Relaxed structures from a DFT study of acetylacetone (enol) adsorbed on hydroxylated monoclinic ZrO2(-111), with 4.5 bridging OH per nm²

They can include metastable forms and reference structures, such as a clean host or a free molecule. Learned potentials proposed many of the starting structures, and made any amorphous part.

A slab (C5H20O80Zr36), relaxed in r2SCAN+rVV10 with the first 45 atoms held:
141
Lattice="11.9703 0 0 -4.9808 11.1149 0 0 0 31" pbc="T T F"
H 0.136 2.003 5.001
H 6.455 5.707 5.001
H 0.808 9.414 5
H 7.439 2.711 5.131
H 1.79 6.416 5.131
H -3.862 10.115 5.135
O -0.314 2.757 5.399
O 6.005 6.461 5.4
O 0.357 10.167 5.4
O 7.946 3.331 5.665
O 2.297 7.037 5.664
O -3.355 10.739 5.665
O 10.665 0.424 6.316
O 5.014 4.129 6.315
O -0.636 7.834 6.316
O 4.149 0.677 6.63
O 8.146 0.699 6.563
Zr 9.684 2.355 6.648
O -1.501 4.382 6.631
O 2.496 4.404 6.561
Zr 4.033 6.059 6.648
O -3.155 8.109 6.562
O 4.819 8.087 6.63
Zr -1.617 9.764 6.647
Zr 3.741 2.632 7.046
Zr -1.91 6.337 7.046
Zr 4.411 10.042 7.046
Zr 6.226 0.108 7.101
Zr 0.575 3.813 7.1
Zr 6.894 7.518 7.101
O 1.75 2.014 7.175
O 8.07 5.719 7.178
O 2.42 9.424 7.178
Zr 0.501 0.4 7.405
Zr 6.821 4.106 7.405
Zr 1.17 7.811 7.405
O 5.89 2.14 7.743
O 0.24 5.845 7.743
O 6.559 9.55 7.743
O -0.659 2.231 8.026
O 5.661 5.936 8.027
O 0.011 9.641 8.027
O 8.57 3.07 8.241
O 2.919 6.775 8.241
O -2.731 10.48 8.24
O 3.794 2.993 8.993
O -1.847 6.725 8.982
O 4.458 10.422 8.99
O 6.684 0.198 9.322
O 1.037 3.891 9.32
O 7.345 7.599 9.311
O 0.245 0.32 9.541
O 6.561 4.013 9.546
O 0.911 7.726 9.543
Zr 5.565 2.027 9.848
Zr -0.089 5.734 9.85
Zr 6.214 9.45 9.859
O 4.246 0.46 10.042
O -1.404 4.175 10.012
O 4.916 7.874 10.043
Zr -0.282 2.337 10.166
Zr 6.039 6.037 10.165
Zr 0.398 9.747 10.156
Zr 8.62 3.558 10.259
Zr 2.967 7.252 10.258
Zr -2.682 10.955 10.27
O 9.739 1.74 10.408
O 4.081 5.422 10.393
O -1.551 9.139 10.434
Zr 8.441 0.162 10.606
Zr 2.776 3.861 10.589
Zr -2.879 7.567 10.56
O 1.778 1.852 10.903
O 8.105 5.581 10.875
O 2.454 9.281 10.882
O 7.306 1.995 11.128
O 1.646 5.696 11.108
O -3.998 9.404 11.077
O 4.553 2.891 11.447
O -1.111 6.604 11.437
O 5.225 10.355 11.448
O -0.226 2.834 12.188
O 6.07 6.436 12.186
O 0.459 10.242 12.188
O 8.986 3.673 12.402
O 3.324 7.339 12.39
O -2.346 11.039 12.486
O 8.093 0.04 12.713
O 2.436 3.749 12.682
O -3.202 7.456 12.662
Zr 1.499 1.785 13.032
Zr 7.828 5.481 13.024
Zr 2.209 9.166 13.02
Zr 7.787 2.089 13.336
O 6.597 3.87 13.329
Zr 2.089 5.774 13.336
O 0.916 7.594 13.263
Zr -3.583 9.428 13.314
O 0.29 0.155 13.396
Zr 4.597 3.263 13.387
Zr -1.074 7.001 13.378
Zr 5.244 10.658 13.448
O 6.397 8.811 13.559
O 9.834 1.536 13.789
Zr -1.347 3.581 13.776
O 0.147 5.211 13.793
O 4.176 5.2 13.805
Zr 4.953 7.234 13.762
Zr -0.599 10.956 13.756
O 5.851 1.475 13.868
O -1.511 8.987 13.883
O 3.321 1.761 14.11
O -2.342 5.503 14.12
O 3.955 9.146 14.128
O 0.383 2.634 14.75
O 6.729 6.334 14.757
O 1.085 9.948 14.761
O 2.968 6.824 15.026
O 8.694 3.156 15.056
H 7.257 6.989 15.23
H 1.602 10.548 15.307
H 0.238 1.915 15.381
H 8.244 3.916 15.444
H 2.519 7.581 15.419
O -3.775 9.385 15.438
H 6.753 9.773 15.555
H 2.7 0.774 15.664
O -2.035 10.951 15.702
O 5.976 10.4 15.808
C -3.133 10.175 16.367
H 10.028 1.631 16.512
C 11.549 0.146 16.681
H -1.686 8.704 16.895
C 0.898 0.075 16.958
C 10.589 1.104 17.29
C -2.431 9.318 17.404
H 1.298 0.748 17.708
H 9.86 0.553 17.89
H 11.098 1.827 17.925
H -3.16 8.672 17.893
H -1.936 9.936 18.152

A slab (C5H20O80Zr36), relaxed in r2SCAN+rVV10 with the first 45 atoms held:
141
Lattice="11.9703 0 0 -4.9808 11.1149 0 0 0 31" pbc="T T F"
H 0.136 2.003 5.001
H 6.455 5.707 5.001
H 0.808 9.414 5
H 7.439 2.711 5.131
H 1.79 6.416 5.131
H -3.862 10.115 5.135
O -0.314 2.757 5.399
O 6.005 6.461 5.4
O 0.357 10.167 5.4
O 7.946 3.331 5.665
O 2.297 7.037 5.664
O -3.355 10.739 5.665
O 10.665 0.424 6.316
O 5.014 4.129 6.315
O -0.636 7.834 6.316
O 4.149 0.677 6.63
O 8.146 0.699 6.563
Zr 9.684 2.355 6.648
O -1.501 4.382 6.631
O 2.496 4.404 6.561
Zr 4.033 6.059 6.648
O -3.155 8.109 6.562
O 4.819 8.087 6.63
Zr -1.617 9.764 6.647
Zr 3.741 2.632 7.046
Zr -1.91 6.337 7.046
Zr 4.411 10.042 7.046
Zr 6.226 0.108 7.101
Zr 0.575 3.813 7.1
Zr 6.894 7.518 7.101
O 1.75 2.014 7.175
O 8.07 5.719 7.178
O 2.42 9.424 7.178
Zr 0.501 0.4 7.405
Zr 6.821 4.106 7.405
Zr 1.17 7.811 7.405
O 5.89 2.14 7.743
O 0.24 5.845 7.743
O 6.559 9.55 7.743
O -0.659 2.231 8.026
O 5.661 5.936 8.027
O 0.011 9.641 8.027
O 8.57 3.07 8.241
O 2.919 6.775 8.241
O -2.731 10.48 8.24
O 3.798 3.013 8.987
O -1.849 6.725 8.983
O 4.466 10.425 8.993
O 6.691 0.195 9.323
O 1.036 3.898 9.312
O 7.348 7.61 9.319
O 0.242 0.319 9.544
O 6.559 4.018 9.546
O 0.914 7.727 9.547
Zr 5.565 2.028 9.844
Zr -0.086 5.735 9.841
Zr 6.219 9.451 9.863
O 4.247 0.464 10.001
O -1.405 4.171 9.999
O 4.912 7.873 10.02
Zr -0.283 2.341 10.164
Zr 6.036 6.048 10.173
Zr 0.391 9.754 10.168
Zr 8.619 3.561 10.254
Zr 2.97 7.256 10.266
Zr -2.68 10.969 10.257
O 9.745 1.733 10.422
O 4.091 5.426 10.422
O -1.553 9.139 10.422
Zr 8.443 0.156 10.603
Zr 2.774 3.86 10.581
Zr -2.877 7.573 10.571
O 1.776 1.877 10.885
O 8.096 5.588 10.865
O 2.451 9.282 10.892
O 7.307 1.993 11.111
O 1.649 5.694 11.107
O -3.993 9.409 11.102
O 4.531 2.869 11.441
O -1.112 6.58 11.433
O 5.212 10.304 11.466
O -0.216 2.863 12.187
O 6.086 6.528 12.207
O 0.445 10.265 12.193
O 8.995 3.68 12.385
O 3.349 7.34 12.407
O -2.3 11.075 12.391
O 8.094 0.057 12.714
O 2.454 3.758 12.692
O -3.196 7.458 12.674
Zr 1.526 1.778 13.021
Zr 7.854 5.487 13.006
Zr 2.201 9.188 13.015
O 0.264 0.186 13.22
O 6.574 3.883 13.197
O 0.931 7.595 13.234
Zr 7.747 2.098 13.305
Zr 2.111 5.788 13.323
Zr -3.545 9.492 13.307
Zr 4.595 3.266 13.378
Zr -1.052 6.974 13.367
Zr 5.271 10.699 13.452
O 9.82 1.567 13.786
Zr -1.348 3.559 13.757
Zr 4.979 7.234 13.814
O -1.464 8.931 13.802
O 6.524 8.87 13.806
Zr -0.688 10.948 13.779
O 5.839 1.504 13.89
O 0.193 5.205 13.87
O 4.175 5.218 13.864
O 3.32 1.76 14.117
O -2.32 5.474 14.111
O 3.983 9.153 14.085
O 6.743 6.196 14.739
O 0.384 2.576 14.768
O 1.063 9.973 14.768
O 8.577 3.169 15.033
O -2.698 10.541 15.025
O 2.897 6.845 15.057
H 0.902 3.25 15.223
H 1.574 10.646 15.232
H 1.795 0.165 15.408
H 8.101 3.925 15.396
H 7.205 6.772 15.355
H 2.393 7.609 15.365
H 5.791 9.086 15.838
O 5.711 10.654 15.807
O 5.495 8.204 16.256
H 9.256 1.737 16.476
C 5.019 10.896 16.841
C 9.81 1.194 17.254
H 10.79 1.675 17.294
H 3.594 6.731 17.26
C 4.694 8.514 17.263
C 4.451 9.827 17.589
C 4.144 7.345 17.981
H 9.3 1.286 18.211
H 4.965 6.733 18.364
H 3.838 10.045 18.451
H 3.495 7.645 18.799

A slab (C5H20O80Zr36), relaxed in r2SCAN+rVV10 with the first 45 atoms held:
141
Lattice="11.9703 0 0 -4.9808 11.1149 0 0 0 31" pbc="T T F"
H 0.136 2.003 5.001
H 6.455 5.707 5.001
H 0.808 9.414 5
H 7.439 2.711 5.131
H 1.79 6.416 5.131
H -3.862 10.115 5.135
O -0.314 2.757 5.399
O 6.005 6.461 5.4
O 0.357 10.167 5.4
O 7.946 3.331 5.665
O 2.297 7.037 5.664
O -3.355 10.739 5.665
O 10.665 0.424 6.316
O 5.014 4.129 6.315
O -0.636 7.834 6.316
O 4.149 0.677 6.63
O 8.146 0.699 6.563
Zr 9.684 2.355 6.648
O -1.501 4.382 6.631
O 2.496 4.404 6.561
Zr 4.033 6.059 6.648
O -3.155 8.109 6.562
O 4.819 8.087 6.63
Zr -1.617 9.764 6.647
Zr 3.741 2.632 7.046
Zr -1.91 6.337 7.046
Zr 4.411 10.042 7.046
Zr 6.226 0.108 7.101
Zr 0.575 3.813 7.1
Zr 6.894 7.518 7.101
O 1.75 2.014 7.175
O 8.07 5.719 7.178
O 2.42 9.424 7.178
Zr 0.501 0.4 7.405
Zr 6.821 4.106 7.405
Zr 1.17 7.811 7.405
O 5.89 2.14 7.743
O 0.24 5.845 7.743
O 6.559 9.55 7.743
O -0.659 2.231 8.026
O 5.661 5.936 8.027
O 0.011 9.641 8.027
O 8.57 3.07 8.241
O 2.919 6.775 8.241
O -2.731 10.48 8.24
O 3.796 3.013 8.988
O -1.853 6.718 8.988
O 4.471 10.43 8.983
O 6.68 0.198 9.32
O 1.038 3.899 9.319
O 7.355 7.601 9.313
O 0.244 0.316 9.547
O 6.563 4.024 9.543
O 0.908 7.724 9.548
Zr -0.088 5.736 9.845
Zr 6.233 9.439 9.84
Zr 5.556 2.036 9.851
O 4.246 0.463 10.024
O -1.404 4.17 10.002
O 4.914 7.874 10.002
Zr -0.28 2.341 10.168
Zr 6.036 6.045 10.165
Zr 0.384 9.755 10.188
Zr 8.622 3.56 10.257
Zr 2.967 7.265 10.255
Zr -2.679 10.961 10.27
O 9.747 1.728 10.423
O 4.092 5.436 10.42
O -1.559 9.131 10.425
Zr 8.425 0.162 10.571
Zr 2.782 3.864 10.588
Zr -2.876 7.565 10.581
O 1.783 1.871 10.886
O 8.096 5.582 10.887
O 2.445 9.291 10.869
O 7.308 2 11.101
O 1.653 5.698 11.109
O -4 9.398 11.102
O 4.543 2.899 11.442
O -1.116 6.579 11.445
O 5.201 10.279 11.43
O -0.222 2.858 12.191
O 6.1 6.557 12.192
O 0.43 10.224 12.228
O 9.002 3.665 12.392
O 3.347 7.369 12.39
O -2.294 11.049 12.418
O 8.107 0.049 12.673
O 2.446 3.761 12.695
O -3.193 7.466 12.692
Zr 1.533 1.771 13.011
Zr 7.849 5.484 13.022
Zr 2.202 9.191 13.009
O 0.25 0.185 13.197
O 6.587 3.894 13.23
O 0.928 7.578 13.21
Zr 7.761 2.083 13.306
Zr 2.1 5.793 13.311
Zr -3.545 9.495 13.317
Zr 4.6 3.277 13.401
Zr -1.054 6.977 13.385
Zr 5.263 10.677 13.363
O 5.851 1.476 13.795
O 9.839 1.52 13.802
Zr -1.352 3.538 13.778
O 4.176 5.243 13.813
Zr 4.97 7.258 13.766
O 0.192 5.203 13.894
O -1.482 8.927 13.898
O 6.506 8.908 13.864
Zr -0.67 10.942 13.872
O 3.312 1.761 14.087
O -2.326 5.468 14.117
O 3.999 9.172 14.111
O 1.118 9.897 14.731
O 0.394 2.548 14.767
O 6.708 6.28 14.774
O 8.611 3.133 15.026
O 2.949 6.856 15.042
O -2.828 10.559 15.046
H 0.91 3.207 15.244
H 7.225 6.953 15.23
H 1.628 0.195 15.351
H 8.131 3.878 15.407
H 2.477 7.616 15.402
H 1.54 10.434 15.407
H 5.176 2.011 15.783
O 5.117 3.023 15.899
O 4.68 0.569 16.197
H 3.669 5.204 16.397
C 4.296 3.243 16.917
C 3.934 0.841 17.183
C 4.104 4.667 17.249
H -2.241 10.232 17.205
H 5.08 5.13 17.416
C 3.712 2.187 17.58
C -1.674 10.827 17.927
H 3.475 4.791 18.127
H -0.882 10.186 18.321
H 3.075 2.394 18.426
H 2.667 0.048 18.74

A slab (C5H20O80Zr36), relaxed in r2SCAN+rVV10 with the first 45 atoms held:
141
Lattice="11.9703 0 0 -4.9808 11.1149 0 0 0 31" pbc="T T F"
H 0.136 2.003 5.001
H 6.455 5.707 5.001
H 0.808 9.414 5
H 7.439 2.711 5.131
H 1.79 6.416 5.131
H -3.862 10.115 5.135
O -0.314 2.757 5.399
O 6.005 6.461 5.4
O 0.357 10.167 5.4
O 7.946 3.331 5.665
O 2.297 7.037 5.664
O -3.355 10.739 5.665
O 10.665 0.424 6.316
O 5.014 4.129 6.315
O -0.636 7.834 6.316
O 4.149 0.677 6.63
O 8.146 0.699 6.563
Zr 9.684 2.355 6.648
O -1.501 4.382 6.631
O 2.496 4.404 6.561
Zr 4.033 6.059 6.648
O -3.155 8.109 6.562
O 4.819 8.087 6.63
Zr -1.617 9.764 6.647
Zr 3.741 2.632 7.046
Zr -1.91 6.337 7.046
Zr 4.411 10.042 7.046
Zr 6.226 0.108 7.101
Zr 0.575 3.813 7.1
Zr 6.894 7.518 7.101
O 1.75 2.014 7.175
O 8.07 5.719 7.178
O 2.42 9.424 7.178
Zr 0.501 0.4 7.405
Zr 6.821 4.106 7.405
Zr 1.17 7.811 7.405
O 5.89 2.14 7.743
O 0.24 5.845 7.743
O 6.559 9.55 7.743
O -0.659 2.231 8.026
O 5.661 5.936 8.027
O 0.011 9.641 8.027
O 8.57 3.07 8.241
O 2.919 6.775 8.241
O -2.731 10.48 8.24
O 3.798 3.009 8.987
O -1.851 6.721 8.985
O 4.465 10.425 8.997
O 6.693 0.196 9.326
O 1.036 3.898 9.313
O 7.349 7.612 9.322
O 0.241 0.317 9.545
O 6.561 4.016 9.546
O 0.913 7.727 9.546
Zr 5.568 2.026 9.843
Zr -0.087 5.734 9.842
Zr 6.215 9.454 9.87
O 4.249 0.463 10.008
O -1.405 4.171 10.004
O 4.912 7.874 10.02
Zr -0.283 2.339 10.163
Zr 6.038 6.045 10.163
Zr 0.392 9.753 10.169
Zr 8.62 3.559 10.258
Zr 2.967 7.258 10.261
Zr -2.679 10.966 10.256
O 9.744 1.733 10.422
O 4.089 5.427 10.414
O -1.556 9.136 10.419
Zr 8.447 0.152 10.616
Zr 2.774 3.862 10.581
Zr -2.878 7.571 10.575
O 1.775 1.872 10.883
O 8.096 5.585 10.872
O 2.449 9.285 10.895
O 7.308 1.991 11.122
O 1.647 5.695 11.108
O -3.993 9.411 11.113
O 4.536 2.873 11.437
O -1.11 6.583 11.438
O 5.214 10.306 11.48
O -0.216 2.853 12.186
O 6.09 6.521 12.187
O 0.439 10.245 12.196
O 8.99 3.686 12.389
O 3.333 7.346 12.39
O -2.306 11.072 12.391
O 8.091 0.048 12.732
O 2.442 3.752 12.687
O -3.202 7.459 12.676
Zr 1.52 1.776 13.017
Zr 7.842 5.494 13.018
Zr 2.193 9.183 13.024
O 6.582 3.885 13.239
O 0.27 0.177 13.274
Zr 7.757 2.098 13.317
Zr 2.114 5.785 13.325
O 0.933 7.586 13.268
Zr -3.536 9.493 13.306
Zr 4.596 3.261 13.372
Zr -1.054 6.97 13.373
Zr 5.257 10.686 13.486
O 9.831 1.569 13.765
Zr -1.351 3.562 13.756
O 4.184 5.213 13.795
Zr 4.968 7.235 13.766
O -1.474 8.923 13.809
O 6.508 8.861 13.789
Zr -0.682 10.958 13.783
O 5.838 1.496 13.88
O 0.19 5.195 13.87
O 3.317 1.769 14.114
O -2.329 5.48 14.119
O 3.98 9.132 14.104
O 0.382 2.57 14.774
O 6.71 6.26 14.76
O 1.053 9.978 14.774
O 8.611 3.158 15.037
O 2.987 6.822 15.039
O -2.617 10.582 15.027
H 0.897 3.25 15.222
H 1.571 10.641 15.243
H 7.213 6.87 15.313
H 1.932 0.25 15.39
H 8.144 3.912 15.415
H 2.534 7.585 15.416
H 6.687 9.231 15.841
O 5.721 10.668 15.785
H 9.822 1.85 16.404
O 7.383 8.767 16.386
C 11.122 0.194 16.784
C 10.436 1.448 17.207
C -4.157 9.594 17.321
H -2.147 9.024 17.369
H -0.811 2.189 17.551
C -4.739 10.814 17.556
H 9.789 1.21 18.059
C -2.987 9.076 18.067
H 0.623 0.301 18.368
H -3.184 8.063 18.423
H -2.724 9.72 18.902

A slab (C5H20O80Zr36), relaxed in r2SCAN+rVV10 with the first 45 atoms held:
141
Lattice="11.9703 0 0 -4.9808 11.1149 0 0 0 31" pbc="T T F"
H 0.136 2.003 5.001
H 6.455 5.707 5.001
H 0.808 9.414 5
H 7.439 2.711 5.131
H 1.79 6.416 5.131
H -3.862 10.115 5.135
O -0.314 2.757 5.399
O 6.005 6.461 5.4
O 0.357 10.167 5.4
O 7.946 3.331 5.665
O 2.297 7.037 5.664
O -3.355 10.739 5.665
O 10.665 0.424 6.316
O 5.014 4.129 6.315
O -0.636 7.834 6.316
O 4.149 0.677 6.63
O 8.146 0.699 6.563
Zr 9.684 2.355 6.648
O -1.501 4.382 6.631
O 2.496 4.404 6.561
Zr 4.033 6.059 6.648
O -3.155 8.109 6.562
O 4.819 8.087 6.63
Zr -1.617 9.764 6.647
Zr 3.741 2.632 7.046
Zr -1.91 6.337 7.046
Zr 4.411 10.042 7.046
Zr 6.226 0.108 7.101
Zr 0.575 3.813 7.1
Zr 6.894 7.518 7.101
O 1.75 2.014 7.175
O 8.07 5.719 7.178
O 2.42 9.424 7.178
Zr 0.501 0.4 7.405
Zr 6.821 4.106 7.405
Zr 1.17 7.811 7.405
O 5.89 2.14 7.743
O 0.24 5.845 7.743
O 6.559 9.55 7.743
O -0.659 2.231 8.026
O 5.661 5.936 8.027
O 0.011 9.641 8.027
O 8.57 3.07 8.241
O 2.919 6.775 8.241
O -2.731 10.48 8.24
O 3.797 3.002 8.986
O -1.861 6.702 8.993
O 4.471 10.419 8.993
O 6.69 0.191 9.32
O 1.028 3.904 9.314
O 7.352 7.605 9.327
O 0.238 0.31 9.549
O 6.57 4.02 9.543
O 0.907 7.718 9.543
Zr 5.555 2.024 9.833
Zr -0.09 5.738 9.848
Zr 6.221 9.448 9.877
O 4.251 0.465 10.036
O -1.407 4.171 10.035
O 4.917 7.875 10.032
Zr -0.277 2.336 10.166
Zr 6.04 6.045 10.168
Zr 0.391 9.741 10.167
Zr 8.625 3.566 10.267
Zr 2.967 7.256 10.26
Zr -2.681 10.951 10.254
O 9.738 1.738 10.43
O 4.085 5.437 10.394
O -1.568 9.125 10.395
Zr 8.454 0.133 10.592
Zr 2.777 3.873 10.577
Zr -2.88 7.559 10.597
O 1.801 1.868 10.85
O 8.088 5.577 10.9
O 2.45 9.273 10.88
O 7.297 1.988 11.104
O 1.647 5.697 11.115
O -3.998 9.396 11.124
O 4.593 2.96 11.425
O -1.106 6.593 11.454
O 5.212 10.307 11.48
O -0.183 2.844 12.177
O 6.076 6.482 12.205
O 0.411 10.151 12.186
O 3.327 7.342 12.398
O -2.317 11.055 12.39
O 8.881 3.691 12.457
O 8.068 0.013 12.691
O 2.463 3.742 12.668
O -3.228 7.437 12.704
Zr 1.547 1.756 12.988
Zr 2.174 9.167 13.024
Zr 7.822 5.488 13.068
Zr 7.696 2.028 13.216
O 0.24 0.181 13.26
Zr 2.136 5.78 13.336
O 0.932 7.566 13.32
Zr -3.575 9.48 13.332
Zr 4.577 3.233 13.38
Zr -1.063 6.952 13.399
Zr 5.236 10.721 13.491
O 5.724 1.418 13.614
O 9.732 1.664 13.641
O 6.628 3.825 13.647
Zr -1.259 3.561 13.79
O 4.182 5.203 13.825
Zr 4.963 7.274 13.787
O -1.491 8.899 13.814
O 6.478 8.892 13.817
Zr -0.697 10.93 13.768
O 0.21 5.184 13.869
O 3.303 1.769 14.141
O -2.33 5.426 14.108
O 3.968 9.163 14.1
O 0.511 2.535 14.69
O 6.651 6.314 14.797
O 1.069 10.026 14.756
O 3.027 6.846 15.05
O -2.675 10.56 15.026
H 6.356 5.51 15.239
H 1.61 10.707 15.181
H 1.013 3.072 15.309
H 1.879 0.24 15.368
H 2.577 7.612 15.425
O 7.825 1.422 15.491
O 10.201 0.232 15.747
H 8.783 1.202 15.658
O 10.146 3.217 15.88
H 7.563 2.072 16.149
H 7.419 10.032 16.571
C 10.911 0.416 16.78
C -1.29 2.93 17.003
C 6.673 10.34 17.309
H -0.25 4.748 17.356
H 5.979 9.503 17.416
C 11.027 1.651 17.456
C -0.973 4.114 17.877
H -1.874 4.717 18
H 7.174 10.536 18.254
H -0.43 1.618 18.408
H -0.576 3.837 18.851

A slab (C5H20O80Zr36), relaxed in r2SCAN+rVV10 with the first 45 atoms held:
141
Lattice="11.9703 0 0 -4.9808 11.1149 0 0 0 31" pbc="T T F"
H 0.136 2.003 5.001
H 6.455 5.707 5.001
H 0.808 9.414 5
H 7.439 2.711 5.131
H 1.79 6.416 5.131
H -3.862 10.115 5.135
O -0.314 2.757 5.399
O 6.005 6.461 5.4
O 0.357 10.167 5.4
O 7.946 3.331 5.665
O 2.297 7.037 5.664
O -3.355 10.739 5.665
O 10.665 0.424 6.316
O 5.014 4.129 6.315
O -0.636 7.834 6.316
O 4.149 0.677 6.63
O 8.146 0.699 6.563
Zr 9.684 2.355 6.648
O -1.501 4.382 6.631
O 2.496 4.404 6.561
Zr 4.033 6.059 6.648
O -3.155 8.109 6.562
O 4.819 8.087 6.63
Zr -1.617 9.764 6.647
Zr 3.741 2.632 7.046
Zr -1.91 6.337 7.046
Zr 4.411 10.042 7.046
Zr 6.226 0.108 7.101
Zr 0.575 3.813 7.1
Zr 6.894 7.518 7.101
O 1.75 2.014 7.175
O 8.07 5.719 7.178
O 2.42 9.424 7.178
Zr 0.501 0.4 7.405
Zr 6.821 4.106 7.405
Zr 1.17 7.811 7.405
O 5.89 2.14 7.743
O 0.24 5.845 7.743
O 6.559 9.55 7.743
O -0.659 2.231 8.026
O 5.661 5.936 8.027
O 0.011 9.641 8.027
O 8.57 3.07 8.241
O 2.919 6.775 8.241
O -2.731 10.48 8.24
O 3.8 3.016 8.982
O -1.857 6.71 8.984
O 4.471 10.427 8.986
O 6.682 0.198 9.312
O 1.03 3.897 9.321
O 7.354 7.601 9.316
O 0.239 0.313 9.55
O 6.566 4.02 9.546
O 0.911 7.726 9.542
Zr 5.555 2.031 9.836
Zr -0.085 5.737 9.838
Zr 6.234 9.442 9.853
O 4.242 0.461 10.015
O -1.399 4.167 10.041
O 4.916 7.878 10.011
Zr -0.28 2.34 10.195
Zr 6.04 6.04 10.174
Zr 0.384 9.75 10.161
Zr 8.627 3.564 10.275
Zr 2.972 7.264 10.255
Zr -2.687 10.956 10.269
O 9.738 1.736 10.435
O 4.093 5.43 10.419
O -1.559 9.134 10.414
Zr 8.428 0.158 10.565
Zr 2.773 3.864 10.577
Zr -2.884 7.573 10.579
O 1.787 1.865 10.875
O 8.106 5.573 10.897
O 2.449 9.289 10.873
O 7.303 2 11.102
O 1.655 5.705 11.103
O -4.006 9.398 11.121
O 4.529 2.868 11.425
O -1.109 6.603 11.414
O 5.213 10.322 11.441
O -0.227 2.776 12.236
O 6.092 6.548 12.183
O 0.454 10.254 12.185
O 3.344 7.373 12.387
O -2.331 11.034 12.422
O 9.002 3.665 12.481
O 8.099 0.066 12.665
O 2.455 3.753 12.671
O -3.202 7.463 12.673
Zr 1.536 1.762 13.018
Zr 7.833 5.492 13.042
Zr 2.195 9.194 13.013
O 6.558 3.891 13.159
O 0.272 0.144 13.329
Zr 7.738 2.076 13.265
Zr 2.124 5.79 13.314
Zr -1.042 6.967 13.342
O 0.947 7.596 13.255
Zr 4.587 3.273 13.358
Zr -3.558 9.447 13.383
Zr 5.253 10.706 13.386
O 0.188 5.207 13.781
O 4.182 5.22 13.801
Zr 4.965 7.276 13.768
O -1.436 8.928 13.801
O 6.437 8.9 13.78
Zr -0.669 10.95 13.77
O 5.85 1.494 13.858
O 9.756 1.553 13.933
Zr -1.298 3.572 13.899
O 3.344 1.752 14.1
O -2.337 5.517 14.134
O 3.968 9.212 14.12
O 0.497 2.523 14.704
O 6.672 6.304 14.747
O 1.068 9.983 14.764
O 2.999 6.86 15.023
O 8.286 3.199 15.129
O -2.563 10.585 15.12
H 7.169 6.978 15.236
H 1.596 10.626 15.25
H 2.544 7.62 15.402
H 1.996 0.265 15.466
H 0.804 2.97 15.497
H -2.806 7.509 15.705
O -3.446 8.23 15.661
H -2.95 9.068 15.848
H 5.871 4.372 15.913
O -1.192 3.897 16.075
H 6.022 2.62 16.198
C 7.848 3.724 16.206
C 6.386 3.603 16.503
C -1.883 4.439 16.989
C 8.69 4.402 17.091
H 6.163 3.779 17.554
H -0.431 5.868 17.594
H 8.238 4.856 17.962
C -1.093 5.135 18.062
H -0.449 4.407 18.561
H -1.722 5.626 18.802
